Relaxed crystal structures

MgV2O6 (C2/c), relaxed in r2SCAN:
{"group": "C2/c", "cell": {"a": 10.005, "b": 8.971, "c": 5.789, "beta": 110.86}, "sites": [["Mg", "4e", 0, 0.9141, 0.25], ["V", "8f", 0.2963, 0.0898, 0.2538], ["O", "8f", 0.1169, 0.0781, 0.1381], ["O", "8f", 0.3516, 0.2629, 0.2728], ["O", "8f", 0.3613, -0.0084, 0.0507]]}

MgV2O6 (C2), relaxed in r2SCAN:
{"group": "C2", "cell": {"a": 9.434, "b": 5.412, "c": 5.997, "beta": 90.01}, "sites": [["Mg", "2a", 0, 0.462, 0], ["V", "4c", 0.2704, 0.2673, 0.3379], ["O", "4c", 0.1539, 0.2749, 0.1326], ["O", "4c", 0.0775, 0.6624, 0.7592], ["O", "4c", 0.2938, 0.5679, 0.4509]]}

MgVReO7 (P21), relaxed in r2SCAN:
{"group": "P2_1", "cell": {"a": 5.196, "b": 8.51, "c": 7.972, "beta": 103.96}, "sites": [["Mg", "2a", 0.2333, 0.25, 0.2735], ["V", "2a", 0.784, 0.4952, 0.3825], ["Re", "2a", 0.3886, 0.5681, 0.9972], ["O", "2a", 0.5917, 0.3396, 0.3794], ["O", "2a", 1.0529, 0.4474, 0.3145], ["O", "2a", 0.8524, 0.5944, 0.5675], ["O", "2a", 0.2891, 0.3781, 0.0137], ["O", "2a", 0.5894, 0.5717, 0.8549], ["O", "2a", 0.1195, 0.6883, 0.9251], ["O", "2a", 0.5691, 0.6276, 0.2046]]}

KMgVO4 (R-3), relaxed in r2SCAN:
{"group": "R-3", "cell": {"a": 5.08, "c": 28.538}, "sites": [["K", "6c", 0, 0, 0.2868], ["Mg", "6c", 0, 0, 0.1641], ["V", "6c", 0, 0, 0.5605], ["O", "6c", 0, 0, 0.6194], ["O", "18f", 0.3269, 0.0084, 0.5412]]}

NaMgVO4 (R-3), relaxed in r2SCAN:
{"group": "R-3", "cell": {"a": 5.06, "c": 26.013}, "sites": [["Na", "6c", 0, 0, 0.2835], ["Mg", "6c", 0, 0, 0.1624], ["V", "6c", 0, 0, 0.5666], ["O", "6c", 0, 0, 0.6303], ["O", "18f", 0.3319, 0.0133, 0.5456]]}

AgMgVO4 (R-3), relaxed in r2SCAN:
{"group": "R-3", "cell": {"a": 5.075, "c": 25.878}, "sites": [["Ag", "6c", 0, 0, 0.2847], ["Mg", "6c", 0, 0, 0.1625], ["V", "6c", 0, 0, 0.5678], ["O", "6c", 0, 0, 0.632], ["O", "18f", 0.3287, 0.0108, 0.5454]]}

NaMgVO4 (Pc), relaxed in r2SCAN:
{"group": "Pn", "cell": {"a": 6.965, "b": 5.737, "c": 5.403, "beta": 90.6}, "sites": [["Na", "2a", 0.51, 0.8317, 0.98], ["Mg", "2a", 0.2632, 0.3234, -0.0114], ["V", "2a", 0.0157, 0.8188, -0.0079], ["O", "2a", 0.9754, 0.8059, 0.3025], ["O", "2a", 0.3141, 0.2755, 0.3394], ["O", "2a", 0.2115, 0.649, 0.9246], ["O", "2a", 0.061, 0.1009, 0.9072]]}

Mg2V2O7 (P-31m), relaxed in r2SCAN:
{"group": "P-31m", "cell": {"a": 5.043, "c": 7.04}, "sites": [["Mg", "2c", "1/3", "2/3", 0], ["V", "2e", 0, 0, 0.2493], ["O", "1b", 0, 0, 0.5], ["O", "6k", 0.3149, 0, 0.164]]}

MgV2O6 (C2/c), relaxed in PBEsol:
{"group": "C2/c", "cell": {"a": 10.022, "b": 9.001, "c": 5.796, "beta": 110.84}, "sites": [["Mg", "4e", 0, 0.9135, 0.25], ["V", "8f", 0.2961, 0.0888, 0.2523], ["O", "8f", 0.1168, 0.0772, 0.1372], ["O", "8f", 0.3516, 0.2614, 0.2692], ["O", "8f", 0.3607, -0.0102, 0.0504]]}
